Relaxed surfaces of HfFeP (Pnma)

Miller indices refer to the conventional cell with roughly a = 6.2 Å, b = 3.7 Å, c = 7.0 Å. A slab's termination, or an adsorbate's site, needn't be the most stable one. Unless it was free, the lattice is the bulk crystal's, which may come from another functional.

A (101) slab (12 Fe, 12 Hf and 12 P atoms), relaxed in PBEsol:
36
Lattice="3.6954 0 0 0 9.3021 0 0 0 27.3117" pbc="T T F"
P 0.924 0.142 7.502
Hf 2.772 2.087 7.632
Hf 0.924 6.73 7.705
Fe 2.772 4.94 8.26
P 0.924 3.822 8.39
Fe 2.772 8.885 8.652
Fe 0.924 1.471 9.341
P 2.772 6.726 9.526
Fe 0.924 5.528 10.052
Hf 2.772 3.494 10.423
P 2.772 0.858 10.567
Hf 0.924 8.286 10.579
P 0.924 4.351 12.114
Hf 2.772 6.222 12.139
Hf 0.924 1.71 12.244
Fe 2.772 9.007 12.685
P 0.924 7.807 13.201
Fe 2.772 3.726 13.254
P 2.772 1.495 14.111
Fe 0.924 5.576 14.058
Fe 0.924 0.295 14.626
Hf 2.772 7.592 15.068
Hf 0.924 3.08 15.173
P 2.772 4.951 15.198
Hf 2.772 1.017 16.732
P 0.924 8.444 16.745
Hf 0.924 5.808 16.889
Fe 2.772 3.774 17.26
P 0.924 2.576 17.786
Fe 2.772 7.831 17.97
Fe 0.924 0.417 18.659
P 2.772 5.48 18.922
Fe 0.924 4.362 19.052
Hf 2.772 2.572 19.606
Hf 0.924 7.215 19.679
P 2.772 9.16 19.81

A (210) slab (20 Fe, 20 Hf and 20 P atoms), relaxed in PBEsol:
60
Lattice="6.9512 0 0 0 9.6351 0 0 0 25.9684" pbc="T T F"
P 4.337 0.376 7.515
P 6.09 5.193 7.515
Hf 5.616 2.635 7.835
Hf 4.81 7.453 7.835
Fe 3.953 4.727 8.291
Fe 6.474 9.545 8.291
Fe 3.066 2.054 8.455
Fe 0.409 6.871 8.455
Hf 1.338 4.215 8.744
Hf 2.137 9.032 8.744
P 0.831 1.623 8.845
P 2.645 6.441 8.845
P 4.238 3.25 9.907
P 6.188 8.068 9.907
Hf 4.745 0.641 10.134
Hf 5.682 5.459 10.134
Fe 6.514 2.712 10.471
Fe 3.913 7.53 10.471
Fe 0.449 0.131 10.746
Fe 3.027 4.949 10.746
Hf 2.161 2.17 11.107
Hf 1.315 6.987 11.107
P 0.81 4.395 11.357
P 2.666 9.212 11.357
P 6.164 1.269 12.245
P 4.263 6.086 12.245
Hf 4.752 3.471 12.459
Hf 5.675 8.289 12.459
Fe 3.905 0.722 12.869
Fe 6.522 5.539 12.869
Fe 0.429 2.965 13.099
Fe 3.046 7.782 13.099
Hf 1.277 0.215 13.51
Hf 2.199 5.033 13.51
P 2.689 2.418 13.724
P 0.787 7.236 13.724
P 6.142 4.109 14.612
P 4.285 8.927 14.612
Hf 5.637 1.517 14.862
Hf 4.79 6.334 14.862
Fe 3.924 3.555 15.223
Fe 6.503 8.373 15.223
Fe 3.039 0.974 15.497
Fe 0.437 5.792 15.497
Hf 1.269 3.045 15.835
Hf 2.206 7.863 15.835
P 0.763 0.436 16.061
P 2.713 5.254 16.061
P 4.306 2.063 17.123
P 6.121 6.881 17.123
Hf 5.613 4.289 17.224
Hf 4.814 9.107 17.224
Fe 6.542 1.633 17.514
Fe 3.885 6.45 17.514
Fe 2.998 3.777 17.678
Fe 0.477 8.594 17.678
Hf 2.141 1.051 18.133
Hf 1.335 5.869 18.133
P 0.861 3.311 18.453
P 2.614 8.128 18.453

A (112) slab (20 Fe, 20 Hf and 20 P atoms), relaxed in PBEsol:
60
Lattice="7.2018 0 0 -3.4094 9.4107 0 0 0 25.6529" pbc="T T F"
P 2.137 4.776 7.636
P -0.581 7.214 7.625
Fe 0.734 9.027 7.786
Hf 6.015 1.667 7.942
Hf 4.154 6.322 7.915
Fe 1.599 2.743 8.183
Fe 4.111 3.718 8.311
Hf -0.405 4.672 8.394
P 3.45 1.587 8.517
Hf -1.936 9.315 8.508
Fe 1.416 6.701 8.634
P 2.783 8.533 8.557
Fe -1.054 6.943 9.85
P 0.247 2.621 9.917
P 4.811 5.152 10.081
Hf 2.262 4.333 10.218
Hf 0.744 8.977 10.241
Fe 6.866 0.528 10.418
Fe 2.222 1.573 10.503
Hf 4.893 2.591 10.693
Hf 3.377 7.228 10.785
P 0.879 6.438 10.915
Fe -0.442 4.592 11.094
P -1.787 8.883 11.065
Fe 4.248 4.797 12.199
P 5.565 0.534 12.275
P 2.902 2.983 12.374
Hf 0.393 2.186 12.505
Hf -1.144 6.822 12.578
Fe 1.597 7.807 12.775
Fe -3.11 8.876 12.878
Hf 3.04 0.45 13.075
Hf 1.503 5.087 13.148
P -1.006 4.29 13.279
P 3.533 6.738 13.378
Fe 4.85 2.476 13.454
Fe 2.338 2.68 14.559
P 0.274 7.8 14.588
P 1.017 0.835 14.738
Hf 5.721 0.045 14.868
Hf 4.205 4.682 14.96
Fe -0.326 5.699 15.15
Fe 2.232 6.745 15.235
Hf -0.365 2.939 15.435
Hf -2.257 7.706 15.411
P 4.287 2.12 15.572
P 1.649 4.651 15.736
Fe 2.95 0.329 15.803
Fe 0.481 0.571 17.019
P -1.554 5.685 17.136
Hf 0.423 7.368 17.145
P 2.906 8.15 17.096
Hf 2.301 2.601 17.259
Fe 4.987 3.554 17.342
Fe 0.297 4.53 17.47
Hf 4.944 0.95 17.738
Hf 3.084 5.605 17.711
Fe -2.248 7.657 17.866
P 2.477 0.059 18.027
P -0.241 2.496 18.017

A (013) slab (24 Fe, 24 Hf and 24 P atoms), relaxed in PBEsol:
72
Lattice="6.1814 0 0 0 13.0853 0 0 0 25.5853" pbc="T T F"
Hf 0.105 1.144 7.623
P 1.349 3.451 7.635
Hf 2.985 7.687 7.623
P 1.742 9.994 7.635
Fe 0.939 5.682 7.969
P 4.846 5.908 8.024
Fe 2.151 12.224 7.969
P 4.427 12.451 8.024
Fe 5.383 3.73 8.109
Fe 3.889 10.272 8.109
Hf 3.187 1.621 8.243
Hf 6.085 8.163 8.243
Hf 2.986 4.596 9.353
Hf 0.105 11.139 9.353
P 1.365 0.381 9.73
Fe 0.925 2.572 9.743
P 1.726 6.923 9.73
Fe 2.165 9.114 9.743
Fe 5.29 0.553 9.981
P 4.825 2.763 9.999
Fe 3.982 7.096 9.981
P 4.447 9.305 9.999
Hf 6.06 5.105 10.263
Hf 3.212 11.647 10.263
Hf 3.01 1.492 11.419
Hf 0.081 8.035 11.419
P 1.761 3.781 11.61
P 1.33 10.324 11.61
Fe 2.193 5.977 11.682
Fe 0.897 12.52 11.682
Fe 4.019 3.967 11.924
Fe 5.253 10.51 11.924
P 4.439 6.204 12.028
P 4.833 12.747 12.028
Hf 6.089 1.967 12.182
Hf 3.184 8.51 12.182
Hf 0.093 4.856 13.403
Hf 2.998 11.399 13.403
P 1.742 0.619 13.557
P 1.348 7.162 13.557
Fe 2.162 2.856 13.661
Fe 0.928 9.399 13.661
Fe 3.988 0.846 13.903
Fe 5.284 7.389 13.903
P 4.421 3.042 13.975
P 4.851 9.585 13.975
Hf 3.172 5.331 14.166
Hf 6.1 11.874 14.166
Hf 0.121 1.719 15.322
Hf 2.969 8.261 15.322
P 1.356 4.061 15.587
Fe 0.891 6.271 15.604
P 1.734 10.603 15.587
Fe 2.2 12.813 15.604
Fe 5.256 4.252 15.843
Fe 4.016 10.795 15.843
P 4.816 6.443 15.855
P 4.456 12.986 15.855
Hf 3.196 2.228 16.232
Hf 6.077 8.77 16.232
Hf 2.994 5.203 17.342
Hf 0.097 11.745 17.342
Fe 0.799 3.094 17.476
Fe 2.292 9.636 17.476
P 1.336 0.915 17.562
Fe 5.242 1.142 17.617
P 1.755 7.458 17.562
Fe 4.03 7.684 17.617
P 4.833 3.372 17.95
P 4.439 9.915 17.95
Hf 6.076 5.68 17.962
Hf 3.196 12.222 17.962
